Relaxed structures from a DFT study of interstitial H in amorphous In-Zn oxide (In:Zn = 2:1)

They can include metastable forms and reference structures, such as a clean host or a free molecule. Learned potentials proposed many of the starting structures, and made any amorphous part.

A periodic cell (HIn48O96Zn24, charge +1), relaxed in r2SCAN:
169
Lattice="13.0018 0 0 0 13.0018 0 0 0 13.0018" pbc="T T T"
O 6.867 0.017 0.06
O 6.693 5.222 0.085
O 4.587 11.362 0.111
O 3.898 4.03 0.151
In 8.728 4.817 0.241
O 4.599 7.458 0.269
Zn 2.606 2.737 0.707
Zn 12.68 3.876 0.745
O 7.73 2.92 0.956
O 2.199 6.247 0.981
In 5.645 3.398 1.182
Zn 0.285 6.74 1.235
Zn 5.913 6.442 1.332
O 9.875 12.062 1.272
O 4.239 1.626 1.373
In 2.916 8.293 1.401
Zn 10.147 10.166 1.573
O 12.384 10.468 1.553
O 0.171 0.56 1.689
In 10.951 0.883 1.77
In 7.813 12.33 1.831
O 4.727 9.517 1.949
O 11.665 2.816 2.078
Zn 4.465 11.425 2.128
O 9.502 5.021 2.165
O 12.892 5.193 2.202
Zn 0.625 11.82 2.265
O 4.936 5.027 2.526
O 7.069 7.456 2.476
O 0.99 8.15 2.507
O 2.758 12.237 2.609
O 8.905 1.105 2.679
O 2.136 3.117 2.65
In 2.818 5.21 2.689
O 10.352 8.633 2.698
In 8.438 3.213 2.998
O 5.985 12.365 3.001
Zn 0.345 2.073 3.144
In 3.165 1.324 3.247
O 3.549 7.331 3.187
In 12.309 9.185 3.207
O 6.368 2.921 3.287
In 11.288 4.509 3.345
In 8.966 6.941 3.361
In 5.423 8.258 3.526
O 8.47 11.289 3.688
O 11.379 0.468 3.994
Zn 6.001 1.195 3.994
O 0.244 10.997 4.044
H 11.944 12.688 4.16
O 7.911 5.052 4.297
In 5.893 4.736 4.395
In 9.289 0.052 4.47
O 1.456 0.807 4.474
O 9.886 3.175 4.532
In 1.913 7.876 4.461
O 2.882 9.736 4.548
O 12.676 3.318 4.621
In 2.287 11.712 4.603
O 10.547 6.013 4.669
O 2.359 5.669 4.761
O 4.345 1.534 4.91
O 8.681 8.237 4.987
In 6.53 11.461 4.969
O 12.839 8.355 5.092
O 5.615 6.829 5.158
O 5.851 9.433 5.24
Zn 9.299 10.014 5.162
O 7.291 0.509 5.282
In 0.976 4.493 5.686
O 4.409 11.823 5.679
O 10.912 10.967 5.822
In 11.31 2.298 5.877
Zn 11.451 7.166 5.928
In 9.191 4.684 5.956
In 12.907 10.322 6.096
O 9.792 0.909 6.293
O 5.117 4.416 6.296
In 7.14 7.899 6.281
In 4.023 9.81 6.287
In 4.008 6.198 6.417
O 7.99 10.901 6.378
O 2.815 7.938 6.499
Zn 4.432 0.576 6.599
In 1.341 0.85 6.601
O 1.433 11.73 6.565
O 1.676 2.917 6.704
O 12.994 5.984 6.77
O 10.85 3.956 7.098
O 7.982 6.041 7.062
In 7.853 1.123 7.234
O 12.323 0.965 7.281
In 10.747 12.35 7.383
O 7.993 3.252 7.512
O 10.595 7.646 7.568
In 1.21 7.353 7.828
O 0.27 9.191 7.784
O 5.931 0.457 7.926
O 2.63 5.425 7.931
O 2.998 1.012 7.993
In 6.394 4.798 7.974
O 7.63 8.629 8.23
Zn 7.992 10.758 8.247
O 5.226 6.86 8.272
O 4.678 10.129 8.252
In 2.812 3.285 8.367
O 8.903 12.579 8.394
In 12.047 5.04 8.461
In 8.97 6.925 8.775
O 11.446 11.067 8.849
O 4.94 3.501 8.932
In 11.571 8.833 9.016
Zn 5.434 11.825 9.048
Zn 12.465 1.913 9.082
O 0.377 3.625 9.235
Zn 3.127 9.761 9.377
In 8.986 3.626 9.511
O 2.436 7.994 9.468
In 5.734 1.729 9.648
O 10.297 5.308 9.58
In 3.639 6.264 9.584
O 12.708 6.815 9.579
In 5.989 8.824 9.558
O 10.633 2.141 9.734
O 7.59 5.315 9.688
Zn 9.457 0.606 9.894
O 6.931 10.855 9.897
O 7.784 1.843 9.951
O 2.208 11.326 10.007
In 0.091 11.468 10.002
O 0.464 0.595 10.147
In 2.6 0.557 10.073
O 10.001 8.074 10.282
O 4.679 0.041 10.421
O 2.777 2.715 10.407
O 12.946 9.395 10.612
O 4.802 5.495 11.026
O 4.435 9.519 10.983
Zn 1.051 3.978 11.073
O 2.077 5.734 11.102
In 1.099 7.609 11.104
Zn 4.33 3.603 11.251
Zn 6.642 5.993 11.273
In 11.138 6.318 11.33
O 6.902 7.956 11.269
O 9.004 12.837 11.549
Zn 11.027 2.796 11.63
O 9.153 3.426 11.725
Zn 7.521 11.573 11.66
O 5.689 2.226 11.834
O 12.03 4.464 11.95
In 8.827 8.586 12.02
In 2.904 10.906 11.997
O 12.535 11.757 12.036
O 2.488 0.058 12.232
In 7.865 1.73 12.185
Zn 10.578 12.076 12.372
In 0.386 0.699 12.522
O 11.279 1.173 12.648
Zn 3.518 5.881 12.572
O 9.461 6.633 12.552
O 12.555 7.45 12.589
O 10.353 9.903 12.6
In 4.752 0.424 12.672
O 0.987 2.765 12.712
O 1.858 9.246 12.74
In 12.483 9.656 12.664
In 5.594 9.282 12.823
O 7.523 10.095 12.963

A periodic cell (HIn48O96Zn24, charge +1), relaxed in HSE06:
169
Lattice="13.0018 0 0 0 13.0018 0 0 0 13.0018" pbc="T T T"
O 6.864 0.017 0.074
O 6.7 5.229 0.075
O 4.572 11.37 0.107
O 3.912 4.016 0.163
In 8.717 4.822 0.239
O 4.604 7.457 0.265
Zn 2.597 2.747 0.723
Zn 12.667 3.862 0.744
O 7.688 2.917 0.959
O 2.219 6.231 1.018
In 5.633 3.395 1.214
Zn 0.304 6.741 1.236
Zn 5.928 6.443 1.325
O 9.865 12.071 1.281
O 4.241 1.619 1.38
In 2.926 8.281 1.402
O 12.385 10.437 1.539
Zn 10.154 10.165 1.566
O 0.182 0.543 1.672
In 10.972 0.877 1.771
O 4.724 9.511 1.939
In 7.822 12.392 1.851
O 11.691 2.793 2.112
Zn 4.478 11.425 2.131
O 9.492 4.994 2.156
O 12.834 5.201 2.173
Zn 0.61 11.807 2.262
O 4.944 5.03 2.543
O 7.073 7.447 2.494
O 1.01 8.146 2.514
O 2.774 12.237 2.644
O 8.918 1.135 2.674
O 2.151 3.121 2.664
In 2.842 5.212 2.716
O 10.366 8.635 2.709
In 8.437 3.23 2.995
O 6.002 12.374 3.006
In 3.16 1.317 3.25
Zn 0.344 2.075 3.172
O 3.565 7.348 3.199
In 12.325 9.167 3.196
O 6.384 2.946 3.313
In 11.284 4.503 3.343
In 8.978 6.958 3.369
In 5.434 8.264 3.519
O 8.48 11.33 3.693
O 11.367 0.424 3.957
Zn 6.003 1.218 4.017
O 0.243 10.977 4.033
H 11.915 12.642 4.132
O 7.923 5.082 4.297
In 5.917 4.775 4.4
In 9.292 0.087 4.462
O 1.455 0.82 4.479
O 9.878 3.191 4.536
In 1.927 7.875 4.465
O 2.854 9.742 4.595
In 2.269 11.711 4.612
O 12.666 3.338 4.657
O 10.553 6.018 4.654
O 2.34 5.672 4.752
O 4.334 1.517 4.904
O 8.694 8.251 4.987
In 6.538 11.474 4.962
O 12.852 8.352 5.081
O 5.622 6.852 5.174
O 5.861 9.444 5.211
Zn 9.295 10.043 5.158
O 7.302 0.519 5.284
In 0.989 4.495 5.706
O 4.422 11.81 5.681
O 10.928 10.964 5.846
In 11.29 2.343 5.909
In 9.2 4.717 5.944
Zn 11.472 7.159 5.928
In 12.909 10.311 6.089
O 9.809 0.916 6.279
O 5.139 4.444 6.287
In 7.162 7.903 6.267
In 4.053 9.804 6.274
O 7.974 10.904 6.371
In 4.039 6.216 6.454
O 2.828 7.924 6.501
O 1.39 11.756 6.543
Zn 4.435 0.557 6.602
In 1.326 0.868 6.596
O 1.688 2.925 6.72
O 0.012 5.977 6.791
O 10.834 4.002 7.095
O 7.985 6.039 7.062
In 7.864 1.124 7.224
O 12.317 0.997 7.278
In 10.772 12.364 7.375
O 8 3.233 7.531
O 10.608 7.62 7.578
In 1.22 7.355 7.822
O 0.259 9.168 7.764
O 5.95 0.449 7.924
O 2.658 5.408 7.937
O 2.986 0.997 7.98
In 6.411 4.779 7.969
O 7.625 8.614 8.211
O 4.67 10.11 8.243
Zn 8.002 10.772 8.236
In 2.881 3.268 8.335
O 5.215 6.845 8.297
O 8.929 12.597 8.372
In 12.029 5.063 8.472
In 8.972 6.92 8.771
O 11.473 11.073 8.831
O 4.971 3.459 8.895
In 11.576 8.826 9.011
Zn 5.424 11.813 9.049
Zn 12.454 1.919 9.097
O 0.318 3.644 9.253
Zn 3.13 9.752 9.386
In 8.977 3.625 9.527
O 2.425 7.983 9.468
In 6.003 8.828 9.544
In 5.74 1.704 9.643
O 10.285 5.31 9.594
In 3.624 6.259 9.594
O 12.698 6.821 9.59
O 10.611 2.145 9.739
O 7.589 5.3 9.672
Zn 9.427 0.612 9.899
O 6.936 10.855 9.876
O 7.771 1.85 9.979
O 2.197 11.315 10.018
In 0.086 11.47 10.013
O 0.466 0.589 10.147
In 2.592 0.559 10.066
O 9.997 8.076 10.268
O 4.66 0.038 10.406
O 2.779 2.716 10.366
O 12.938 9.398 10.611
O 4.782 5.462 11.012
O 4.448 9.528 10.974
Zn 1.039 3.986 11.06
O 2.07 5.754 11.121
In 1.085 7.616 11.097
O 6.904 7.934 11.224
Zn 4.317 3.579 11.261
Zn 6.619 5.981 11.252
In 11.137 6.313 11.336
Zn 11.005 2.795 11.631
O 8.992 12.843 11.556
O 9.132 3.419 11.746
Zn 7.526 11.562 11.665
O 5.667 2.191 11.815
O 12.007 4.463 11.961
In 8.818 8.566 11.995
In 2.899 10.908 11.996
O 12.52 11.757 12.032
O 2.483 0.055 12.219
In 7.835 1.735 12.191
Zn 10.567 12.088 12.383
In 0.387 0.698 12.519
O 9.461 6.628 12.541
Zn 3.517 5.867 12.58
O 12.559 7.455 12.583
In 12.455 9.652 12.647
O 10.334 9.887 12.601
In 4.745 0.421 12.674
O 11.29 1.179 12.662
O 0.989 2.761 12.703
O 1.881 9.243 12.741
In 5.575 9.279 12.806
O 7.501 10.047 12.908

A periodic cell (HIn48O96Zn24, charge -1), relaxed in r2SCAN:
169
Lattice="13.0018 0 0 0 13.0018 0 0 0 13.0018" pbc="T T T"
O 4.4 11.367 0.036
O 3.917 4.047 0.122
O 6.754 5.266 0.101
O 6.838 12.952 0.063
In 8.79 4.778 0.266
O 4.617 7.452 0.331
Zn 2.629 2.769 0.766
Zn 12.591 3.878 0.772
O 7.723 2.904 0.956
O 2.197 6.217 1.009
In 5.657 3.441 1.174
Zn 0.289 6.697 1.232
H 1.628 11.168 1.239
O 9.848 12.156 1.299
O 4.33 1.682 1.378
Zn 5.994 6.505 1.353
In 2.866 8.271 1.403
O 12.101 10.342 1.563
O 11.059 3.084 1.735
Zn 10.017 10.227 1.676
O 0.042 0.593 1.773
In 10.844 1.035 1.836
In 7.811 12.45 1.893
O 4.646 9.583 1.964
Zn 4.512 11.495 2.134
O 9.346 5.161 2.231
O 12.827 5.177 2.21
Zn 0.32 11.74 2.192
O 4.998 5.09 2.515
O 0.954 8.114 2.52
O 7.018 7.57 2.552
O 2.306 3.219 2.706
In 2.889 5.252 2.726
O 10.249 8.603 2.716
O 8.805 1.137 2.767
O 3.044 12.492 2.774
In 8.43 3.263 3.01
O 6.038 12.377 3.049
O 3.522 7.362 3.198
In 12.228 9.067 3.204
O 6.371 2.973 3.304
In 11.21 4.527 3.321
In 3.277 1.489 3.364
In 8.909 6.975 3.404
Zn 0.165 1.561 3.521
In 5.351 8.346 3.575
O 8.58 11.266 3.639
O 11.355 0.787 4.003
O 0.327 10.872 3.956
Zn 6.08 1.25 4.059
In 5.877 4.769 4.414
O 7.876 5.134 4.406
In 9.42 0.001 4.483
O 12.664 3.276 4.502
In 1.903 7.912 4.488
In 2.289 11.71 4.521
O 1.581 0.817 4.607
O 9.838 3.26 4.554
O 2.951 9.744 4.564
O 10.553 6.025 4.698
O 2.357 5.693 4.796
O 4.465 1.658 5.027
In 6.511 11.494 5.015
O 8.683 8.239 5.055
O 12.81 8.334 5.093
O 5.555 6.854 5.158
Zn 9.277 10.02 5.175
O 7.357 0.499 5.274
O 5.83 9.464 5.319
In 0.948 4.45 5.598
O 4.435 11.867 5.742
In 11.278 2.265 5.793
O 10.917 10.971 5.83
In 9.198 4.724 6.013
Zn 11.447 7.15 5.98
In 12.912 10.33 6.036
O 9.809 0.884 6.334
O 5.088 4.441 6.307
In 7.108 7.839 6.28
O 8.041 11.027 6.347
In 3.97 9.882 6.386
In 3.984 6.222 6.459
O 2.791 7.966 6.513
O 1.463 11.687 6.523
Zn 4.431 0.618 6.651
In 1.36 0.814 6.699
O 1.665 2.931 6.715
O 0.028 5.954 6.757
O 10.876 3.915 7.088
In 7.876 1.073 7.233
O 7.968 6.041 7.162
O 12.34 0.972 7.298
In 10.797 12.353 7.406
O 7.995 3.201 7.477
O 10.58 7.546 7.634
O 0.224 9.169 7.729
O 5.949 0.45 7.945
In 1.219 7.351 7.862
In 6.376 4.721 7.964
O 2.667 5.503 8.035
O 2.977 1.007 8.069
O 7.705 8.729 8.104
O 5.267 6.906 8.233
Zn 8.013 10.777 8.215
In 2.717 3.362 8.429
In 12.027 5.063 8.439
O 4.59 10.183 8.351
O 8.948 12.547 8.421
O 4.881 3.466 8.933
In 8.876 6.951 8.927
O 11.482 11.084 8.886
In 11.581 8.823 8.989
Zn 12.476 1.933 9.081
Zn 5.424 11.836 9.065
O 0.379 3.652 9.242
In 9.01 3.558 9.478
O 2.402 8.098 9.479
In 6.099 8.778 9.456
In 5.746 1.736 9.647
O 10.267 5.293 9.577
In 3.699 6.459 9.646
O 12.75 6.805 9.579
O 10.646 2.104 9.749
O 7.531 5.047 9.684
Zn 3.24 9.83 9.786
Zn 9.474 0.564 9.925
O 7.8 1.781 9.946
O 6.932 10.86 9.868
In 0.096 11.468 10.086
O 0.451 0.598 10.184
In 2.596 0.585 10.164
O 10.142 8.07 10.333
O 4.671 0.073 10.443
O 2.204 11.337 10.382
O 2.721 2.758 10.456
O 7.402 7.608 10.668
O 12.883 9.403 10.653
O 4.634 9.015 10.899
O 4.825 5.519 11.016
Zn 1.043 4.044 11.115
O 2.103 5.785 11.132
In 1.122 7.659 11.145
Zn 4.321 3.631 11.221
Zn 6.694 5.871 11.243
In 11.171 6.301 11.296
Zn 11.018 2.801 11.646
O 8.986 12.812 11.579
O 9.152 3.392 11.729
Zn 7.538 11.506 11.655
O 5.709 2.241 11.813
O 12.059 4.457 11.895
In 8.813 8.497 11.984
In 7.846 1.71 12.18
O 12.6 11.741 12.154
O 2.455 0.343 12.35
Zn 10.586 12.14 12.446
In 0.343 0.811 12.589
O 11.263 1.154 12.642
Zn 3.543 5.902 12.589
O 9.526 6.59 12.569
O 12.526 7.435 12.61
In 12.242 9.582 12.65
O 10.17 9.963 12.636
In 2.34 11.18 12.565
In 4.747 0.447 12.679
O 1.94 9.071 12.651
O 7.356 9.882 12.743
O 0.963 2.842 12.818
In 5.351 9.385 12.841

A periodic cell (HIn48O96Zn24, charge -1), relaxed in HSE06:
169
Lattice="13.0018 0 0 0 13.0018 0 0 0 13.0018" pbc="T T T"
O 4.399 11.372 0.047
O 3.945 4.033 0.132
O 6.765 5.267 0.085
O 6.844 12.954 0.072
In 8.782 4.776 0.262
O 4.627 7.439 0.338
Zn 2.63 2.791 0.784
Zn 12.564 3.882 0.759
O 7.7 2.895 0.953
O 2.217 6.197 1.058
In 5.656 3.433 1.204
Zn 0.311 6.708 1.239
H 1.608 11.19 1.214
O 9.868 12.255 1.246
Zn 6.011 6.495 1.346
O 4.352 1.665 1.386
In 2.888 8.247 1.423
O 12.069 10.327 1.557
O 11.039 3.095 1.75
O 0.042 0.606 1.771
In 10.855 1.064 1.835
Zn 9.988 10.295 1.788
In 7.844 12.492 1.883
O 4.645 9.564 1.969
O 9.326 5.153 2.228
O 12.778 5.192 2.182
Zn 4.545 11.48 2.15
Zn 0.255 11.74 2.17
O 5.012 5.084 2.536
O 0.978 8.119 2.53
O 7.026 7.552 2.563
O 2.354 3.216 2.722
O 10.28 8.573 2.749
O 8.799 1.149 2.798
In 2.916 5.248 2.765
O 3.086 12.473 2.82
In 8.449 3.269 3
O 6.114 12.304 3.074
O 3.538 7.37 3.233
In 12.246 9.053 3.189
O 6.406 2.996 3.324
In 11.209 4.538 3.326
In 3.291 1.473 3.369
In 8.927 6.977 3.407
Zn 0.164 1.565 3.538
O 8.83 11.228 3.49
In 5.375 8.333 3.572
O 0.288 10.878 3.942
O 11.356 0.814 3.992
Zn 6.13 1.267 4.068
In 5.911 4.797 4.42
O 7.894 5.167 4.427
O 12.663 3.296 4.524
In 1.905 7.897 4.502
In 2.229 11.71 4.515
In 9.448 12.976 4.465
O 1.593 0.83 4.612
O 9.836 3.286 4.553
O 2.87 9.755 4.629
O 10.564 6.025 4.707
O 2.336 5.686 4.799
O 4.495 1.622 5.008
O 8.666 8.236 5.046
O 12.823 8.331 5.083
Zn 9.275 10.02 5.114
In 6.413 11.514 5.079
O 5.562 6.861 5.177
O 7.382 0.46 5.261
O 5.79 9.463 5.306
In 0.945 4.452 5.63
In 11.257 2.285 5.787
O 4.409 11.856 5.793
O 10.921 10.957 5.86
In 9.212 4.748 6.013
Zn 11.465 7.152 5.99
In 12.903 10.309 6.032
O 9.822 0.869 6.303
O 5.111 4.459 6.298
In 7.117 7.826 6.273
O 8.018 11.015 6.267
In 3.95 9.86 6.392
In 4.008 6.227 6.493
O 2.791 7.936 6.524
O 1.397 11.713 6.5
Zn 4.417 0.627 6.663
In 1.343 0.825 6.698
O 1.676 2.938 6.733
O 0.035 5.948 6.79
O 10.877 3.936 7.08
In 7.891 1.071 7.2
O 7.976 6.038 7.185
O 12.332 0.998 7.289
In 10.829 12.361 7.396
O 8.004 3.179 7.473
O 10.586 7.566 7.644
O 0.22 9.145 7.72
O 5.97 0.448 7.928
In 1.222 7.342 7.88
In 6.387 4.69 7.957
O 2.954 0.993 8.064
O 2.685 5.494 8.055
O 7.694 8.735 8.074
Zn 8.02 10.775 8.153
O 5.252 6.907 8.252
O 4.572 10.173 8.342
In 2.742 3.358 8.428
O 8.963 12.544 8.371
In 12.011 5.069 8.456
O 4.889 3.424 8.896
In 8.895 6.973 8.918
O 11.516 11.096 8.877
In 11.599 8.827 8.997
Zn 12.466 1.935 9.088
Zn 5.418 11.827 9.05
O 0.346 3.663 9.255
In 6.116 8.781 9.445
In 8.998 3.557 9.483
O 2.384 8.091 9.493
In 5.747 1.714 9.634
O 10.247 5.307 9.577
O 12.741 6.812 9.6
O 10.621 2.109 9.731
O 7.499 4.987 9.68
In 3.69 6.471 9.662
Zn 3.241 9.82 9.789
O 6.941 10.86 9.82
Zn 9.431 0.568 9.893
O 7.785 1.785 9.953
In 0.092 11.477 10.113
O 0.458 0.596 10.183
In 2.591 0.584 10.164
O 10.156 8.094 10.345
O 4.656 0.067 10.424
O 2.722 2.758 10.438
O 2.191 11.325 10.403
O 7.434 7.577 10.608
O 12.867 9.418 10.687
O 4.655 8.999 10.875
O 4.805 5.502 11.004
Zn 1.034 4.067 11.114
Zn 4.322 3.615 11.227
O 2.093 5.818 11.163
Zn 6.679 5.856 11.216
In 1.121 7.693 11.176
In 11.177 6.318 11.295
Zn 11.004 2.821 11.619
Zn 7.547 11.479 11.637
O 8.968 12.817 11.551
O 9.135 3.385 11.739
O 5.694 2.207 11.79
O 12.046 4.476 11.889
In 8.789 8.467 11.984
O 12.542 11.752 12.149
In 7.824 1.713 12.171
O 2.451 0.335 12.342
Zn 10.586 12.225 12.428
In 0.357 0.822 12.595
O 11.301 1.204 12.632
Zn 3.542 5.889 12.604
O 9.524 6.575 12.551
O 12.526 7.468 12.621
O 2.062 9.051 12.644
In 12.106 9.591 12.634
In 2.349 11.167 12.571
In 4.749 0.441 12.677
O 7.297 9.835 12.666
O 10.069 9.938 12.719
O 0.966 2.853 12.823
In 5.306 9.375 12.829

A periodic cell (HIn48O96Zn24, charge +1), relaxed in r2SCAN:
169
Lattice="13.0018 0 0 0 13.0018 0 0 0 13.0018" pbc="T T T"
O 4.389 11.325 0.009
O 3.923 4.047 0.094
O 6.765 5.253 0.093
In 8.799 4.76 0.253
O 4.581 7.457 0.317
Zn 2.657 2.735 0.671
Zn 12.558 3.863 0.726
O 7.735 2.876 0.941
O 2.187 6.218 1.029
In 5.67 3.433 1.134
O 4.337 1.68 1.329
Zn 5.932 6.463 1.33
Zn 0.281 6.676 1.275
O 9.72 12.217 1.263
In 2.88 8.268 1.447
O 11.023 3.052 1.698
Zn 10.095 10.366 1.72
O 12.166 10.544 1.695
O 0.053 0.779 1.831
In 7.687 12.525 1.842
In 10.784 1.018 1.852
O 4.707 9.556 1.974
Zn 4.524 11.461 2.086
O 9.327 5.118 2.243
O 12.832 5.111 2.205
O 4.948 5.04 2.511
O 6.994 7.493 2.525
O 0.92 8.104 2.555
O 2.936 12.381 2.571
O 2.244 3.107 2.659
In 2.85 5.201 2.716
O 8.749 1.121 2.829
Zn 12.741 12.144 2.808
In 8.409 3.212 3.027
O 5.916 12.484 3.028
O 10.229 9.025 3.117
In 3.367 1.351 3.239
Zn 0.585 2.051 3.232
O 3.525 7.339 3.211
O 6.339 2.943 3.266
In 11.191 4.509 3.308
In 12.306 9.181 3.298
In 8.746 6.759 3.49
O 8.293 11.237 3.466
In 5.37 8.304 3.591
O 11.242 0.113 3.813
Zn 6.072 1.258 4.088
O 0.383 10.885 4.106
In 5.809 4.678 4.42
O 7.841 4.97 4.448
In 2.362 11.713 4.441
O 1.576 0.802 4.485
O 9.905 3.203 4.531
O 12.67 3.25 4.493
In 1.915 7.863 4.507
In 9.255 12.87 4.513
O 2.937 9.721 4.569
Zn 9.077 9.79 4.636
O 10.539 6.001 4.71
O 2.327 5.652 4.774
In 6.513 11.449 4.948
O 4.407 1.664 4.979
O 8.511 8.053 5.046
O 5.534 6.784 5.132
H 11.526 11.785 5.085
O 12.864 8.346 5.182
O 7.307 0.468 5.319
O 5.836 9.436 5.343
In 0.891 4.487 5.646
O 4.483 11.869 5.664
In 11.327 2.281 5.832
O 11.298 11.195 5.845
In 9.207 4.658 6.048
Zn 11.427 7.162 5.988
O 8.333 11.014 6.066
In 0.206 10.275 6.18
O 9.867 0.879 6.267
O 5.08 4.403 6.34
In 6.999 7.756 6.367
In 3.966 9.906 6.373
In 3.978 6.195 6.459
O 2.792 7.951 6.529
O 1.688 11.721 6.523
Zn 4.468 0.615 6.607
In 1.454 0.858 6.589
O 1.684 2.967 6.69
O 0.014 5.986 6.802
O 10.934 3.927 7.088
In 7.918 1.117 7.228
O 8.013 6.023 7.196
O 12.432 1.014 7.265
O 8.054 3.224 7.446
In 10.9 12.467 7.486
O 10.613 7.647 7.647
O 5.976 0.482 7.898
In 1.253 7.33 7.916
O 0.344 9.207 7.897
O 3.025 1.07 8.024
In 6.4 4.731 7.98
Zn 8.129 10.745 7.983
O 2.691 5.528 8.068
O 7.744 8.775 8.053
O 5.328 6.915 8.171
O 4.658 10.186 8.303
O 8.969 12.532 8.333
In 2.753 3.377 8.408
In 12.048 5.066 8.485
In 8.927 6.99 8.92
O 11.534 11.127 8.924
O 4.899 3.503 8.959
Zn 5.47 11.861 8.996
Zn 12.539 1.931 9.099
In 11.623 8.851 9.056
O 0.41 3.659 9.237
In 9.045 3.575 9.497
O 2.431 8.107 9.538
In 6.199 8.86 9.473
In 5.754 1.747 9.611
O 10.28 5.324 9.584
In 3.769 6.513 9.647
O 12.759 6.82 9.62
O 10.673 2.071 9.713
O 7.538 5.016 9.712
Zn 3.314 9.826 9.709
O 7.008 10.899 9.733
Zn 9.452 0.56 9.864
O 7.816 1.8 9.872
In 2.624 0.615 10.107
In 0.195 11.45 10.097
O 0.474 0.579 10.189
O 2.31 11.365 10.239
O 4.704 0.074 10.395
O 2.74 2.775 10.441
O 10.186 8.08 10.371
O 7.483 7.624 10.639
O 12.901 9.432 10.735
O 4.69 9.025 10.878
O 4.852 5.565 11.027
Zn 1.073 4.039 11.104
O 2.104 5.803 11.145
Zn 4.359 3.667 11.176
Zn 6.729 5.905 11.238
In 1.115 7.664 11.174
In 11.191 6.305 11.339
O 8.907 12.838 11.501
Zn 11.04 2.683 11.645
Zn 7.473 11.515 11.551
O 9.198 3.354 11.732
O 5.723 2.258 11.781
O 12.031 4.412 11.876
In 8.898 8.541 11.997
In 7.826 1.721 12.131
O 2.551 0.38 12.326
O 0.249 11.663 12.296
In 2.387 11.219 12.409
Zn 10.395 12.101 12.444
In 4.745 0.443 12.619
O 11.296 0.955 12.593
Zn 3.519 5.897 12.584
O 9.555 6.612 12.627
In 0.406 0.777 12.664
O 12.551 7.469 12.666
O 7.394 9.892 12.662
O 10.334 10.049 12.665
O 0.955 2.827 12.795
O 1.858 9.214 12.833
In 5.388 9.36 12.842
In 12.456 9.67 12.814
O 6.795 12.94 12.989
